Relaxed structures from a DFT study of these cases:
- I in place of one Si atom in the top plane of the Si-terminated MnP-type RhSi(011) surface; axes b < a < c
- I in place of one Si atom 1.4 Å below the Si-terminated MnP-type RhSi(011) surface; axes b < a < c
- I in place of one Si atom 2.6 Å below the Si-terminated MnP-type RhSi(011) surface; axes b < a < c
- I in place of one Si atom 4.2 Å below the Si-terminated MnP-type RhSi(011) surface; axes b < a < c

They can include metastable forms, forms that only their symmetry keeps from distorting, and reference structures, such as a clean host or a free molecule. Many lattices were held, and may come from another functional. Learned potentials proposed many of the starting structures, and made any amorphous part.

A slab (1 I, 32 Rh and 31 Si atoms), relaxed in rev-vdW-DF2 with the first 20 atoms held:
64
Lattice="9.0261 0 0 -2.1576 8.7645 0 0 0 23.6" pbc="T T F"
Si 0.008 1.305 5.5
Si 6.682 4.062 5.5
Si 3.442 5.688 5.5
Si 1.09 8.444 5.5
Rh -0.078 3.615 6.226
Rh 4.418 3.594 6.226
Rh -1.174 7.976 6.226
Rh 3.356 7.998 6.226
Rh 2.271 1.739 6.491
Rh 6.801 1.761 6.491
Rh 1.209 6.143 6.491
Rh 5.705 6.121 6.491
Si 4.537 1.292 7.217
Si 2.185 4.05 7.217
Si -1.054 5.675 7.217
Si 5.619 8.432 7.217
Si 1.077 0.468 8.293
Si 7.751 3.225 8.293
Si 4.511 4.85 8.293
Si 2.159 7.607 8.293
Rh 5.504 2.732 9.059
Rh 1.018 2.767 9.063
Rh -0.09 7.113 9.053
Rh 4.453 7.149 9.057
Rh 3.346 0.877 9.284
Rh 7.893 0.923 9.275
Rh 2.301 5.307 9.278
Rh 6.785 5.258 9.284
Si 5.629 0.445 10.002
Si 3.27 3.193 9.992
Si 0.038 4.831 10.013
Si 6.704 7.573 9.991
Si -0.206 2.381 11.099
Si 5.598 4.015 11.104
Si 3.226 6.771 11.1
Si 0.001 8.385 11.103
Rh 2.068 1.948 11.83
Rh 6.556 1.915 11.818
Rh 0.972 6.291 11.842
Rh 5.501 6.328 11.822
Rh 4.411 0.061 12.034
Rh 8.941 0.088 12.014
Rh 3.356 4.481 12.013
Rh 7.867 4.43 12.06
Si 4.323 2.374 12.773
Si 1.116 4 12.813
Si -1.259 6.76 12.779
Si 4.52 8.383 12.79
Si 0.906 1.45 13.914
Si 4.336 5.809 13.947
Si 6.743 3.149 13.952
Si 1.192 7.528 13.965
Rh 3.242 1.062 14.522
Rh 6.687 5.481 14.547
Rh 7.678 0.963 14.555
Rh 2.047 5.377 14.579
Rh -0.081 3.54 14.787
Rh 4.528 3.55 14.78
Rh 3.423 7.912 14.836
Rh -1.079 7.966 14.793
Si 5.683 7.47 15.342
Si 5.485 1.461 15.369
Si -0.122 5.872 15.392
I 2.226 3.06 16.186

A slab (1 I, 32 Rh and 31 Si atoms), relaxed in rev-vdW-DF2 with the first 20 atoms held:
64
Lattice="9.0261 0 0 -2.1576 8.7645 0 0 0 23.6" pbc="T T F"
Si 0.008 1.305 5.5
Si 6.682 4.062 5.5
Si 3.442 5.688 5.5
Si 1.09 8.444 5.5
Rh -0.078 3.615 6.226
Rh 4.418 3.594 6.226
Rh -1.174 7.976 6.226
Rh 3.356 7.998 6.226
Rh 2.271 1.739 6.491
Rh 6.801 1.761 6.491
Rh 1.209 6.143 6.491
Rh 5.705 6.121 6.491
Si 4.537 1.292 7.217
Si 2.185 4.05 7.217
Si -1.054 5.675 7.217
Si 5.619 8.432 7.217
Si 1.077 0.468 8.293
Si 7.751 3.225 8.293
Si 4.511 4.85 8.293
Si 2.159 7.607 8.293
Rh 1.009 2.776 9.036
Rh -0.088 7.112 9.045
Rh 5.502 2.732 9.054
Rh 4.438 7.151 9.059
Rh 3.35 0.878 9.249
Rh 7.884 0.918 9.277
Rh 6.79 5.247 9.291
Rh 2.307 5.303 9.293
Si 5.613 0.441 10.044
Si 3.294 3.198 9.994
Si 0.047 4.843 10.032
Si 6.698 7.553 9.986
Si -0.193 2.37 11.068
Si 5.639 3.954 11.133
Si 3.295 6.733 11.143
Si 0.059 8.339 11.09
Rh 2.12 1.921 11.687
Rh 6.603 1.87 11.874
Rh 1.025 6.296 11.898
Rh 5.559 6.268 11.862
Rh 8.968 0.039 11.976
Rh 4.452 0.04 12.131
Rh 3.418 4.413 12.061
Rh 7.929 4.393 12.096
Si 1.173 4.05 12.825
Si 4.366 2.318 12.908
Si -1.218 6.727 12.894
Si 4.575 8.32 12.885
Si 6.912 3.02 14.005
Si 4.534 5.681 13.996
I 1.157 1.287 14.052
Si 1.391 7.411 14.063
Rh 2.279 5.204 14.654
Rh 6.869 5.308 14.692
Rh 7.782 0.809 14.775
Rh 3.531 0.91 14.929
Rh 4.673 3.45 14.948
Rh 0.102 3.469 14.918
Rh 3.591 7.761 14.966
Rh -0.872 7.708 15.092
Si 5.69 1.367 15.534
Si 0.108 5.686 15.49
Si 5.821 7.26 15.465
Si 2.478 3.131 15.785

A slab (1 I, 32 Rh and 31 Si atoms), relaxed in rev-vdW-DF2 with the first 20 atoms held:
64
Lattice="9.0261 0 0 -2.1576 8.7645 0 0 0 23.6" pbc="T T F"
Si 0.008 1.305 5.5
Si 6.682 4.062 5.5
Si 3.442 5.688 5.5
Si 1.09 8.444 5.5
Rh -0.078 3.615 6.226
Rh 4.418 3.594 6.226
Rh -1.174 7.976 6.226
Rh 3.356 7.998 6.226
Rh 2.271 1.739 6.491
Rh 6.801 1.761 6.491
Rh 1.209 6.143 6.491
Rh 5.705 6.121 6.491
Si 4.537 1.292 7.217
Si 2.185 4.05 7.217
Si -1.054 5.675 7.217
Si 5.619 8.432 7.217
Si 1.077 0.468 8.293
Si 7.751 3.225 8.293
Si 4.511 4.85 8.293
Si 2.159 7.607 8.293
Rh 5.499 2.738 9.037
Rh 4.464 7.149 9.047
Rh 1.018 2.769 9.058
Rh -0.093 7.127 9.077
Rh 3.349 0.874 9.297
Rh 7.897 0.929 9.263
Rh 2.312 5.304 9.271
Rh 6.789 5.265 9.291
Si 5.648 0.446 9.981
Si 3.257 3.175 10.011
Si 0.039 4.824 9.973
Si 6.696 7.593 10.025
Si -0.156 2.352 11.132
Si 5.602 4.01 11.081
Si 3.262 6.77 11.098
Si -0.013 8.444 11.142
Rh 6.6 1.902 11.799
Rh 0.969 6.314 11.758
Rh 5.515 6.324 11.838
Rh 2.113 1.986 11.928
Rh 4.434 0.051 11.995
Rh 8.955 0.098 12.019
Rh 7.844 4.446 12.024
Rh 3.395 4.468 12.012
Si 1.053 4.066 12.645
Si 4.405 2.33 12.738
Si -1.251 6.8 12.798
Si 4.551 8.411 12.832
Si 6.76 3.07 13.927
Si 4.364 5.767 13.947
Si 1.201 7.45 13.901
Si 2.23 2.923 14.425
Rh 3.371 0.948 14.506
Rh 2.074 5.306 14.464
Rh 6.716 5.432 14.5
Rh -0.078 3.495 14.726
Rh 7.659 0.941 14.79
Rh 4.546 3.491 14.757
Rh 3.442 7.826 14.822
Rh -0.999 7.877 14.939
Si 5.691 7.355 15.334
Si 5.454 1.39 15.439
Si -0.075 5.753 15.382
I 0.735 1.372 16.45

A slab (1 I, 32 Rh and 31 Si atoms), relaxed in rev-vdW-DF2 with the first 20 atoms held:
64
Lattice="9.0261 0 0 -2.1576 8.7645 0 0 0 23.6" pbc="T T F"
Si 0.008 1.305 5.5
Si 6.682 4.062 5.5
Si 3.442 5.688 5.5
Si 1.09 8.444 5.5
Rh -0.078 3.615 6.226
Rh 4.418 3.594 6.226
Rh -1.174 7.976 6.226
Rh 3.356 7.998 6.226
Rh 2.271 1.739 6.491
Rh 6.801 1.761 6.491
Rh 1.209 6.143 6.491
Rh 5.705 6.121 6.491
Si 4.537 1.292 7.217
Si 2.185 4.05 7.217
Si -1.054 5.675 7.217
Si 5.619 8.432 7.217
Si 1.077 0.468 8.293
Si 7.751 3.225 8.293
Si 4.511 4.85 8.293
Si 2.159 7.607 8.293
Rh 1 2.772 9.045
Rh 4.453 7.147 9.048
Rh 5.502 2.734 9.077
Rh -0.089 7.114 9.053
Rh 3.361 0.869 9.29
Rh 7.891 0.917 9.285
Rh 2.296 5.298 9.282
Rh 6.782 5.278 9.258
Si 5.642 0.429 10.016
Si 3.258 3.196 9.964
Si 6.709 7.572 10.041
Si 0.021 4.828 10.051
Si -0.174 2.338 11.117
Si 5.743 4 11.064
Si 3.322 6.701 11.108
Si 0.047 8.318 11.131
Rh 2.039 1.911 11.773
Rh 6.686 1.817 11.913
Rh 1.014 6.243 11.886
Rh 5.578 6.231 11.911
Rh 3.334 4.491 12
Rh 7.919 4.364 12.138
Rh 2.361 8.669 12.074
Rh -2.15 8.764 12.098
Si 1.15 3.956 12.925
Si -1.18 6.685 12.901
Si 4.641 8.263 12.896
I 4.328 2.306 13.003
Si 1.174 1.298 14.053
Si 4.548 5.596 14.09
Si 1.373 7.367 14.093
Si 7.029 3.009 14.167
Rh 7.876 0.823 14.665
Rh 2.314 5.169 14.744
Rh 6.9 5.304 14.744
Rh 3.606 7.756 14.936
Rh 3.465 0.875 14.998
Rh 0.215 3.373 14.995
Rh -0.903 7.815 14.96
Rh 4.761 3.401 15.284
Si 5.862 7.311 15.43
Si 0.095 5.708 15.451
Si 5.758 1.269 15.665
Si 2.441 2.933 15.655

A slab (1 I, 32 Rh and 31 Si atoms), relaxed in rev-vdW-DF2 with the first 20 atoms held:
64
Lattice="9.0261 0 0 -2.1576 8.7645 0 0 0 23.6" pbc="T T F"
Si 0.008 1.305 5.5
Si 6.682 4.062 5.5
Si 3.442 5.688 5.5
Si 1.09 8.444 5.5
Rh -0.078 3.615 6.226
Rh 4.418 3.594 6.226
Rh -1.174 7.976 6.226
Rh 3.356 7.998 6.226
Rh 2.271 1.739 6.491
Rh 6.801 1.761 6.491
Rh 1.209 6.143 6.491
Rh 5.705 6.121 6.491
Si 4.537 1.292 7.217
Si 2.185 4.05 7.217
Si -1.054 5.675 7.217
Si 5.619 8.432 7.217
Si 1.077 0.468 8.293
Si 7.751 3.225 8.293
Si 4.511 4.85 8.293
Si 2.159 7.607 8.293
Rh 5.468 2.729 8.891
Rh 0.974 2.759 9.039
Rh -0.078 7.117 9.06
Rh 4.454 7.144 9.07
Rh 6.791 5.299 9.206
Rh 3.374 0.854 9.312
Rh 7.875 0.927 9.281
Rh 2.327 5.264 9.322
Si 5.664 0.428 10.116
Si 3.146 3.126 10.071
Si 0.04 4.82 10.143
Si 6.74 7.613 10.105
Si 0.032 2.165 11.177
I 5.86 3.8 11.191
Si 3.414 6.643 11.174
Si 0.193 8.197 11.188
Rh 2.284 1.756 11.967
Rh 1.196 6.133 12.009
Rh 6.893 1.628 12.142
Rh 5.666 6.239 12.055
Rh 3.51 4.307 12.19
Rh 2.464 8.67 12.199
Rh -0.827 4.216 12.336
Rh -1.98 8.64 12.251
Si 1.366 3.782 13.011
Si -1 6.586 12.988
Si 4.713 8.189 13.033
Si 4.403 2.099 13.109
Si 1.247 1.179 14.162
Si 4.644 5.581 14.195
Si 1.497 7.284 14.162
Si 7.09 2.89 14.263
Rh 7.992 0.715 14.819
Rh 2.405 5.085 14.812
Rh 6.995 5.219 14.779
Rh 3.563 0.796 14.925
Rh 0.288 3.285 15.05
Rh 4.814 3.32 15.035
Rh -0.777 7.703 15.059
Rh 3.705 7.661 15.088
Si 0.206 5.609 15.527
Si 5.804 1.215 15.592
Si 2.537 2.832 15.598
Si 5.987 7.221 15.557
